Relaxed structures: P21/m Ta2Se3(10-1) on P-421c Pd4S(001)

3 cells of Ta2Se3(10-1) on 4 of Pd4S(001), with [101] along [100]; the film is strained by +3.6% and +0.3% in the plane and −1.4% along its normal. The learned potential PET-MAD placed the film on the substrate, for up to three pairs of terminations. DFT then relaxed up to 6 Å on each side of the interface, with the rest of the substrate held and the rest of the film rigid, and the same atoms of each slab alone.

The interface (80 Pd, 20 S, 36 Se and 24 Ta atoms), relaxed in r2SCAN+rVV10:
160
Lattice="10.2712 0 0 0 10.2712 0 0 0 38.4" pbc="T T F"
S 2.581 2.565 7.2
S 7.716 2.565 7.2
S 2.581 7.701 7.2
S 7.716 7.701 7.2
Pd 3.725 0.751 8.026
Pd 8.861 0.751 8.026
Pd 1.427 4.378 8.016
Pd 6.563 4.378 8.016
Pd 3.725 5.886 8.026
Pd 8.861 5.886 8.026
Pd 1.427 9.513 8.016
Pd 6.563 9.513 8.016
Pd 1.153 1.764 8.858
Pd 6.289 1.764 8.858
Pd 4.003 3.361 8.864
Pd 9.138 3.361 8.864
Pd 1.153 6.899 8.858
Pd 6.289 6.899 8.858
Pd 4.003 8.497 8.864
Pd 9.138 8.497 8.864
S 0.001 0.001 9.901
S 5.137 0.001 9.901
S 0.001 5.137 9.901
S 5.137 5.137 9.901
Pd 3.299 1.227 10.734
Pd 8.434 1.227 10.734
Pd 1.836 3.902 10.728
Pd 6.972 3.902 10.728
Pd 3.299 6.362 10.734
Pd 8.434 6.362 10.734
Pd 1.836 9.037 10.728
Pd 6.972 9.037 10.728
Pd 0.748 1.368 11.748
Pd 5.883 1.368 11.748
Pd 0.748 6.503 11.748
Pd 5.883 6.503 11.748
Pd 4.386 3.766 11.751
Pd 9.522 3.766 11.751
Pd 4.386 8.902 11.751
Pd 9.522 8.902 11.751
S 2.568 2.568 12.619
S 7.703 2.568 12.619
S 2.568 7.703 12.619
S 7.703 7.703 12.619
Pd 3.76 0.757 13.501
Pd 8.895 0.757 13.501
Pd 1.376 4.378 13.501
Pd 6.511 4.378 13.501
Pd 3.76 5.893 13.501
Pd 8.895 5.893 13.501
Pd 1.376 9.514 13.501
Pd 6.511 9.514 13.501
Pd 1.192 1.81 14.537
Pd 6.328 1.81 14.537
Pd 3.944 3.325 14.537
Pd 9.079 3.325 14.537
Pd 1.192 6.946 14.537
Pd 6.328 6.946 14.537
Pd 3.944 8.461 14.537
Pd 9.079 8.461 14.537
S 5.143 0.001 15.428
S 10.259 0.012 15.389
S 5.136 5.138 15.445
S 10.267 5.141 15.413
Pd 1.837 9.084 16.234
Pd 3.362 1.223 16.32
Pd 8.458 1.227 16.278
Pd 1.827 3.914 16.25
Pd 6.941 3.908 16.276
Pd 3.3 6.342 16.293
Pd 8.419 6.359 16.276
Pd 6.939 9.048 16.309
Pd 9.537 8.978 17.247
Pd 0.755 1.359 17.341
Pd 9.537 3.817 17.32
Pd 0.687 6.485 17.342
Pd 4.375 3.802 17.415
Pd 5.843 6.437 17.432
Pd 4.383 8.938 17.358
Pd 5.931 1.332 17.453
S 2.502 7.727 18.075
S 7.686 7.682 18.134
S 2.585 2.511 18.167
S 7.782 2.527 18.153
Pd 1.47 4.328 19.001
Pd 1.381 9.482 19.042
Pd 8.938 0.758 19.118
Pd 6.594 4.236 19.091
Pd 8.812 5.853 19.104
Pd 3.673 6.024 19.176
Pd 6.498 9.41 19.176
Pd 3.894 0.923 19.25
Pd 9.107 8.439 19.83
Pd 1.339 1.74 20.125
Pd 9.134 3.321 20.069
Pd 1.082 6.841 20.064
Pd 3.963 8.643 20.064
Pd 4.341 3.544 20.214
Pd 6.061 6.761 20.178
Pd 6.417 1.634 20.376
Se 9.726 1.437 21.718
Se 9.92 4.998 21.694
Se 2.653 3.223 21.911
Se 2.893 6.57 21.85
Se 2.836 10.018 21.913
Se 9.766 8.389 22.122
Se 6.752 10.039 22.193
Se 6.847 3.295 22.284
Se 6.928 6.594 22.418
Ta 4.7 1.595 22.481
Ta 4.901 4.951 22.477
Ta 4.887 8.275 22.567
Ta 1.34 1.599 23.449
Ta 1.468 4.967 23.477
Ta 1.584 8.093 23.457
Ta 9.151 3.154 23.629
Ta 9.009 0.062 23.701
Ta 9.232 6.417 23.672
Ta 5.781 3.178 24.625
Ta 5.829 10.136 24.63
Ta 5.846 6.624 24.719
Se 3.856 1.505 24.916
Se 3.9 4.931 24.877
Se 3.95 8.357 24.955
Se 0.833 10.015 25.114
Se 0.846 3.233 25.277
Se 0.869 6.602 25.342
Se 7.794 1.564 25.432
Se 7.838 4.902 25.406
Se 7.821 8.39 25.389
Se 5.671 3.23 27.701
Se 5.671 6.654 27.701
Se 5.671 10.078 27.701
Se 2.437 1.518 27.786
Se 2.437 4.942 27.786
Se 2.437 8.365 27.786
Se 9.68 3.233 27.991
Se 9.68 6.657 27.991
Se 9.68 10.08 27.991
Ta 7.737 1.52 28.298
Ta 7.737 4.944 28.298
Ta 7.737 8.367 28.298
Ta 4.377 1.517 29.418
Ta 4.377 4.941 29.418
Ta 4.377 8.365 29.418
Ta 1.809 3.228 29.56
Ta 1.809 6.652 29.56
Ta 1.809 10.076 29.56
Ta 8.74 3.227 30.313
Ta 8.74 6.651 30.313
Ta 8.74 10.075 30.313
Se 6.878 1.517 30.807
Se 6.878 4.941 30.807
Se 6.878 8.364 30.807
Se 0.396 1.519 31.083
Se 0.396 4.943 31.083
Se 0.396 8.367 31.083
Se 3.753 3.228 31.223
Se 3.753 6.652 31.223
Se 3.753 10.076 31.223

The strained slab of P21/m Ta2Se3(10-1) alone (36 Se and 24 Ta atoms), relaxed in r2SCAN+rVV10:
60
Lattice="10.2712 0 0 0 10.2712 0 0 0 23.04" pbc="T T F"
Se 9.883 1.541 6.745
Se 9.949 4.83 6.73
Se 2.975 10.018 6.813
Se 2.946 3.147 6.856
Se 2.935 6.611 6.943
Se 9.812 8.245 7.005
Se 6.706 3.184 7.264
Se 6.704 6.543 7.277
Se 6.747 10.028 7.268
Ta 4.859 1.46 7.738
Ta 4.796 4.86 7.746
Ta 4.864 8.291 7.741
Ta 1.546 1.354 8.405
Ta 1.594 8.557 8.439
Ta 1.505 4.726 8.496
Ta 9.226 10.204 8.548
Ta 9.143 3.29 8.648
Ta 9.084 6.252 8.648
Ta 5.803 3.145 9.748
Ta 5.805 6.574 9.759
Ta 5.846 10.013 9.751
Se 3.914 1.424 10.082
Se 3.886 4.852 10.097
Se 0.866 6.619 10.082
Se 3.917 8.32 10.077
Se 0.859 3.082 10.252
Se 0.813 10.061 10.273
Se 7.88 1.444 10.378
Se 7.845 4.837 10.446
Se 7.843 8.259 10.375
Se 5.705 3.14 12.737
Se 5.705 6.564 12.737
Se 5.705 9.988 12.737
Se 2.471 1.428 12.823
Se 2.471 4.852 12.823
Se 2.471 8.275 12.823
Se 9.714 3.143 13.027
Se 9.714 6.566 13.027
Se 9.714 9.99 13.027
Ta 7.771 1.43 13.335
Ta 7.771 4.854 13.335
Ta 7.771 8.277 13.335
Ta 4.41 1.427 14.454
Ta 4.41 4.851 14.454
Ta 4.41 8.274 14.454
Ta 1.843 3.138 14.596
Ta 1.843 6.562 14.596
Ta 1.843 9.986 14.596
Ta 8.774 3.137 15.35
Ta 8.774 6.561 15.35
Ta 8.774 9.985 15.35
Se 6.912 1.427 15.844
Se 6.912 4.851 15.844
Se 6.912 8.274 15.844
Se 0.43 1.429 16.12
Se 0.43 4.853 16.12
Se 0.43 8.277 16.12
Se 3.787 3.138 16.259
Se 3.787 6.562 16.259
Se 3.787 9.986 16.259

The interface (80 Pd, 20 S, 36 Se and 24 Ta atoms), relaxed in r2SCAN+rVV10:
160
Lattice="10.2712 0 0 0 10.2712 0 0 0 38.4" pbc="T T F"
Pd 1.194 1.847 7.185
Pd 6.33 1.847 7.185
Pd 3.968 3.285 7.197
Pd 9.104 3.285 7.197
Pd 1.194 6.983 7.185
Pd 6.33 6.983 7.185
Pd 3.968 8.421 7.197
Pd 9.104 8.421 7.197
S 0.015 0 7.804
S 5.15 0 7.804
S 0.015 5.135 7.804
S 5.15 5.135 7.804
Pd 3.381 1.124 8.723
Pd 8.517 1.124 8.723
Pd 1.77 3.993 8.735
Pd 6.906 3.993 8.735
Pd 3.381 6.26 8.723
Pd 8.517 6.26 8.723
Pd 1.77 9.129 8.735
Pd 6.906 9.129 8.735
Pd 0.793 1.371 9.829
Pd 5.929 1.371 9.829
Pd 4.358 3.753 9.839
Pd 9.493 3.753 9.839
Pd 0.793 6.507 9.829
Pd 5.929 6.507 9.829
Pd 4.358 8.888 9.839
Pd 9.493 8.888 9.839
S 2.569 2.567 10.703
S 7.705 2.567 10.703
S 2.569 7.703 10.703
S 7.705 7.703 10.703
Pd 3.763 0.766 11.569
Pd 8.899 0.766 11.569
Pd 1.383 4.374 11.572
Pd 6.519 4.374 11.572
Pd 3.763 5.902 11.569
Pd 8.899 5.902 11.569
Pd 1.383 9.509 11.572
Pd 6.519 9.509 11.572
Pd 1.192 1.81 12.603
Pd 6.328 1.81 12.603
Pd 3.944 3.325 12.603
Pd 9.079 3.325 12.603
Pd 1.192 6.946 12.603
Pd 6.328 6.946 12.603
Pd 3.944 8.461 12.603
Pd 9.079 8.461 12.603
S 0 0 13.485
S 5.136 0 13.485
S 0 5.136 13.485
S 5.136 5.136 13.485
Pd 3.325 1.192 14.367
Pd 8.461 1.192 14.367
Pd 1.81 3.944 14.367
Pd 6.946 3.944 14.367
Pd 3.325 6.328 14.367
Pd 8.461 6.328 14.367
Pd 1.81 9.079 14.367
Pd 6.946 9.079 14.367
Pd 0.773 1.374 15.389
Pd 5.886 1.375 15.389
Pd 4.367 3.784 15.397
Pd 9.515 3.764 15.365
Pd 0.769 6.53 15.415
Pd 5.898 6.559 15.418
Pd 4.36 8.893 15.439
Pd 9.51 8.854 15.403
S 2.597 2.547 16.237
S 7.687 2.58 16.27
S 2.584 7.682 16.279
S 7.689 7.726 16.33
Pd 8.916 0.725 17.055
Pd 1.438 4.388 17.115
Pd 6.467 4.42 17.098
Pd 8.922 5.892 17.15
Pd 3.764 0.762 17.208
Pd 1.401 9.467 17.191
Pd 6.451 9.523 17.189
Pd 3.802 5.962 17.252
Pd 9.165 3.271 18.111
Pd 1.274 1.777 18.179
Pd 6.274 1.853 18.182
Pd 3.928 3.373 18.223
Pd 9.004 8.488 18.25
Pd 6.427 6.946 18.322
Pd 1.215 6.959 18.285
Pd 3.946 8.449 18.394
S 0.012 0.011 18.9
S 0.093 5.044 18.903
S 5.147 5.154 19.033
S 5.02 0.104 19.062
Pd 8.435 1.168 19.686
Pd 7.096 4.071 19.68
Pd 1.814 3.772 19.973
Pd 8.828 6.355 19.978
Pd 6.73 9.1 19.981
Pd 3.281 1.411 20.102
Pd 3.168 6.313 20.113
Pd 1.874 9.045 20.081
Se 7.363 0.666 21.819
Se 7.426 7.481 21.761
Se 0.366 2.407 21.864
Se 0.284 9.237 21.987
Se 7.311 4.105 22.084
Se 0.236 5.826 22.051
Se 4.281 2.433 22.247
Se 4.297 5.849 22.325
Se 4.269 9.202 22.355
Ta 2.301 0.593 22.581
Ta 2.333 4.169 22.595
Ta 2.264 7.564 22.585
Ta 9.25 0.69 23.505
Ta 9.344 3.91 23.533
Ta 9.191 7.663 23.578
Ta 6.637 2.209 23.67
Ta 6.585 6.07 23.69
Ta 6.651 9.167 23.672
Ta 3.351 2.367 24.66
Ta 3.317 5.857 24.716
Ta 3.294 9.226 24.736
Se 1.403 0.7 24.992
Se 1.44 4.073 24.997
Se 1.366 7.539 25.013
Se 8.602 5.787 25.224
Se 8.554 2.347 25.336
Se 5.319 0.659 25.424
Se 5.319 4.122 25.388
Se 8.582 9.309 25.359
Se 5.313 7.554 25.461
Se 10.197 0.68 27.84
Se 3.16 2.393 27.754
Se 10.197 4.104 27.84
Se 3.16 5.816 27.754
Se 10.197 7.528 27.84
Se 3.16 9.24 27.754
Se 7.169 2.395 28.044
Se 7.169 5.819 28.044
Se 7.169 9.243 28.044
Ta 5.225 0.682 28.352
Ta 5.225 4.106 28.352
Ta 5.225 7.53 28.352
Ta 1.865 0.68 29.471
Ta 1.865 4.103 29.471
Ta 1.865 7.527 29.471
Ta 9.569 2.391 29.613
Ta 9.569 5.815 29.613
Ta 9.569 9.238 29.613
Ta 6.228 2.39 30.367
Ta 6.228 5.813 30.367
Ta 6.228 9.237 30.367
Se 4.367 0.679 30.861
Se 4.367 4.103 30.861
Se 4.367 7.527 30.861
Se 8.156 0.682 31.137
Se 8.156 4.106 31.137
Se 8.156 7.529 31.137
Se 1.242 2.391 31.276
Se 1.242 5.814 31.276
Se 1.242 9.238 31.276

The interface (80 Pd, 20 S, 36 Se and 24 Ta atoms), relaxed in r2SCAN+rVV10:
160
Lattice="10.2712 0 0 0 10.2712 0 0 0 38.4" pbc="T T F"
Pd 3.708 0.777 7.203
Pd 8.844 0.777 7.203
Pd 1.426 4.351 7.201
Pd 6.562 4.351 7.201
Pd 3.708 5.913 7.203
Pd 8.844 5.913 7.203
Pd 1.426 9.487 7.201
Pd 6.562 9.487 7.201
Pd 1.223 1.835 8.059
Pd 6.358 1.835 8.059
Pd 3.909 3.294 8.058
Pd 9.045 3.294 8.058
Pd 1.223 6.971 8.059
Pd 6.358 6.971 8.059
Pd 3.909 8.429 8.058
Pd 9.045 8.429 8.058
S 0 5.132 8.839
S 5.136 5.132 8.839
S 0 10.268 8.839
S 5.136 10.268 8.839
Pd 3.316 1.217 9.86
Pd 8.452 1.217 9.86
Pd 1.822 3.913 9.861
Pd 6.957 3.913 9.861
Pd 3.316 6.353 9.86
Pd 8.452 6.353 9.86
Pd 1.822 9.049 9.861
Pd 6.957 9.049 9.861
Pd 0.754 1.359 10.87
Pd 5.889 1.359 10.87
Pd 4.383 3.774 10.872
Pd 9.518 3.774 10.872
Pd 0.754 6.495 10.87
Pd 5.889 6.495 10.87
Pd 4.383 8.91 10.872
Pd 9.518 8.91 10.872
S 2.568 2.567 11.746
S 7.704 2.567 11.746
S 2.568 7.702 11.746
S 7.704 7.702 11.746
Pd 3.76 0.757 12.617
Pd 8.895 0.757 12.617
Pd 1.376 4.378 12.617
Pd 6.511 4.378 12.617
Pd 3.76 5.893 12.617
Pd 8.895 5.893 12.617
Pd 1.376 9.514 12.617
Pd 6.511 9.514 12.617
Pd 1.192 1.81 13.652
Pd 6.328 1.81 13.652
Pd 3.944 3.325 13.652
Pd 9.079 3.325 13.652
Pd 1.192 6.946 13.652
Pd 6.328 6.946 13.652
Pd 3.944 8.461 13.652
Pd 9.079 8.461 13.652
S 0 0 14.535
S 5.136 0 14.535
S 0 5.136 14.535
S 5.136 5.136 14.535
Pd 8.463 6.302 15.258
Pd 3.331 1.165 15.415
Pd 8.451 1.202 15.413
Pd 1.822 3.953 15.357
Pd 3.334 6.318 15.412
Pd 1.813 9.051 15.373
Pd 6.929 9.103 15.418
Pd 6.927 3.919 15.459
Pd 9.514 3.777 16.449
Pd 0.723 1.356 16.486
Pd 4.366 3.734 16.471
Pd 5.983 6.503 16.488
Pd 9.456 8.89 16.457
Pd 5.918 1.317 16.579
Pd 0.696 6.529 16.55
Pd 4.408 8.892 16.559
S 2.544 2.576 17.199
S 2.619 7.625 17.201
S 7.69 2.619 17.344
S 7.506 8.001 17.407
Pd 8.434 5.94 17.91
Pd 1.447 9.404 18.1
Pd 3.65 0.785 18.183
Pd 1.404 4.328 18.151
Pd 8.788 0.788 18.269
Pd 6.349 4.274 18.317
Pd 3.781 5.942 18.274
Pd 6.397 9.537 18.592
Pd 9.017 3.455 19.242
S 10.145 5.558 19.246
Pd 9.116 8.252 19.22
Pd 1.172 1.837 19.259
Pd 6.331 1.882 19.413
Pd 3.723 3.207 19.429
Pd 6.172 6.924 19.375
Pd 1.562 7.027 19.456
Pd 3.907 8.433 19.696
S 0.048 10.166 19.664
S 4.978 5 20
S 4.812 0.283 20.058
Se 2.379 2.49 21.735
Se 9.414 4.13 21.741
Se 2.381 5.985 21.795
Se 9.371 7.633 21.829
Se 2.418 9.316 21.946
Se 9.358 0.785 22.105
Se 6.393 2.553 22.178
Se 6.411 9.308 22.339
Ta 4.447 4.295 22.386
Se 6.455 5.988 22.363
Ta 4.457 0.769 22.54
Ta 4.453 7.638 22.569
Ta 1.076 4.241 23.383
Ta 1.163 0.878 23.499
Ta 1.048 7.528 23.474
Ta 8.796 5.812 23.632
Ta 8.716 2.702 23.694
Ta 8.742 9.193 23.705
Ta 5.42 2.506 24.584
Ta 5.386 5.931 24.674
Ta 5.401 9.33 24.697
Se 3.487 4.203 24.825
Se 3.512 0.809 24.945
Se 3.477 7.621 24.953
Se 0.455 2.546 25.248
Se 0.488 9.34 25.213
Se 0.476 5.876 25.275
Se 7.397 0.803 25.384
Se 7.411 4.236 25.399
Se 7.411 7.612 25.423
Se 5.266 2.502 27.692
Se 5.266 5.926 27.692
Se 5.266 9.35 27.692
Se 2.032 0.79 27.778
Se 2.032 4.214 27.778
Se 2.032 7.638 27.778
Se 9.275 2.505 27.982
Se 9.275 5.929 27.982
Se 9.275 9.353 27.982
Ta 7.331 0.792 28.29
Ta 7.331 4.216 28.29
Ta 7.331 7.64 28.29
Ta 3.971 0.789 29.409
Ta 3.971 4.213 29.409
Ta 3.971 7.637 29.409
Ta 1.404 2.501 29.551
Ta 1.404 5.924 29.551
Ta 1.404 9.348 29.551
Ta 8.334 2.499 30.305
Ta 8.334 5.923 30.305
Ta 8.334 9.347 30.305
Se 6.473 0.789 30.799
Se 6.473 4.213 30.799
Se 6.473 7.637 30.799
Se 10.262 0.792 31.075
Se 10.262 4.215 31.075
Se 10.262 7.639 31.075
Se 3.348 2.501 31.214
Se 3.348 5.924 31.214
Se 3.348 9.348 31.214
